Relaxed structures: Fm-3m Au(100) on Cmcm NbB(010)

5 cells of Au(100) on 4 of NbB(010), with [031] along [001]; the film is strained by +1.3% and −2.7% in the plane and +1.1% along its normal. The learned potential PET-MAD placed the film on the substrate, for up to three pairs of terminations. DFT then relaxed up to 6 Å on each side of the interface, with the rest of the substrate held and the rest of the film rigid, and the same atoms of each slab alone.

The interface (Au30B24Nb24), relaxed in r2SCAN+rVV10:
78
Lattice="6.3284 0 0 0 6.5845 0 0 0 38.4" pbc="T T F"
Nb 0.788 3.291 7.218
Nb 3.952 3.291 7.218
Nb 0.788 6.583 7.218
Nb 3.952 6.583 7.218
B 2.37 1.641 7.954
B 5.535 1.641 7.954
B 2.37 4.934 7.954
B 5.535 4.934 7.954
B 0.789 1.645 8.939
B 3.953 1.645 8.939
B 0.789 4.937 8.939
B 3.953 4.937 8.939
Nb 2.374 3.29 9.699
Nb 5.538 3.29 9.699
Nb 2.374 6.582 9.699
Nb 5.538 6.582 9.699
Nb 0.791 1.647 11.515
Nb 3.955 1.647 11.515
Nb 0.791 4.939 11.515
Nb 3.955 4.939 11.515
B 2.373 0 12.27
B 5.537 0 12.27
B 2.373 3.292 12.27
B 5.537 3.292 12.27
B 0.791 0 13.296
B 3.955 0 13.296
B 0.791 3.292 13.296
B 3.955 3.292 13.296
Nb 2.374 1.647 14.039
Nb 5.537 1.645 14.039
Nb 2.373 4.939 14.037
Nb 5.537 4.938 14.037
Nb 0.784 0 15.893
Nb 0.799 3.294 15.893
Nb 3.962 3.303 15.891
Nb 3.949 6.575 15.89
B 2.373 1.627 16.671
B 5.538 1.665 16.671
B 2.375 4.925 16.681
B 5.536 4.952 16.68
B 0.791 1.647 17.608
B 3.956 1.646 17.589
B 0.791 4.939 17.596
B 3.955 4.938 17.579
Nb 5.503 0.053 18.459
Nb 2.408 3.239 18.461
Nb 5.594 3.321 18.469
Nb 2.318 6.558 18.471
Au 3.956 4.943 20.343
Au 2.697 1.157 20.848
Au 1.263 3.66 20.839
Au 0.31 6.247 20.845
Au 5.206 2.158 20.852
Au 4.592 0.282 22.893
Au 3.312 3.036 22.89
Au 5.785 4.309 22.886
Au 2.12 5.594 22.886
Au 0.789 1.661 22.963
Au 2.698 1.01 24.965
Au 5.207 2.31 24.965
Au 1.405 3.647 24.965
Au 3.953 4.951 25.005
Au 0.172 6.259 24.965
Au 4.585 0.342 27.04
Au 0.788 1.658 27.04
Au 3.319 2.975 27.04
Au 5.851 4.292 27.04
Au 2.053 5.609 27.04
Au 2.681 0.991 29.133
Au 5.213 2.308 29.133
Au 1.416 3.624 29.133
Au 3.947 4.941 29.133
Au 0.15 6.258 29.133
Au 4.581 0.334 31.201
Au 0.783 1.651 31.201
Au 3.315 2.968 31.201
Au 5.846 4.285 31.201
Au 2.049 5.601 31.201

The strained slab of Fm-3m Au(100) alone (Au30), relaxed in r2SCAN+rVV10:
30
Lattice="6.3284 0 0 0 6.5845 0 0 0 24" pbc="T T F"
Au 2.69 1.007 6.883
Au 5.222 2.323 6.883
Au 1.425 3.64 6.883
Au 3.957 4.956 6.883
Au 0.159 6.273 6.882
Au 4.588 0.346 8.916
Au 0.791 1.663 8.917
Au 3.323 2.98 8.917
Au 5.854 4.297 8.917
Au 2.057 5.614 8.916
Au 2.689 1.003 10.981
Au 5.22 2.32 10.981
Au 1.423 3.637 10.981
Au 3.955 4.954 10.981
Au 0.158 6.271 10.981
Au 4.586 0.343 13.041
Au 0.789 1.66 13.041
Au 3.321 2.977 13.041
Au 5.852 4.293 13.041
Au 2.055 5.61 13.041
Au 2.683 0.992 15.134
Au 5.214 2.309 15.134
Au 1.417 3.626 15.134
Au 3.949 4.943 15.134
Au 0.152 6.259 15.134
Au 4.582 0.335 17.202
Au 0.785 1.652 17.202
Au 3.317 2.969 17.202
Au 5.848 4.286 17.202
Au 2.051 5.602 17.202
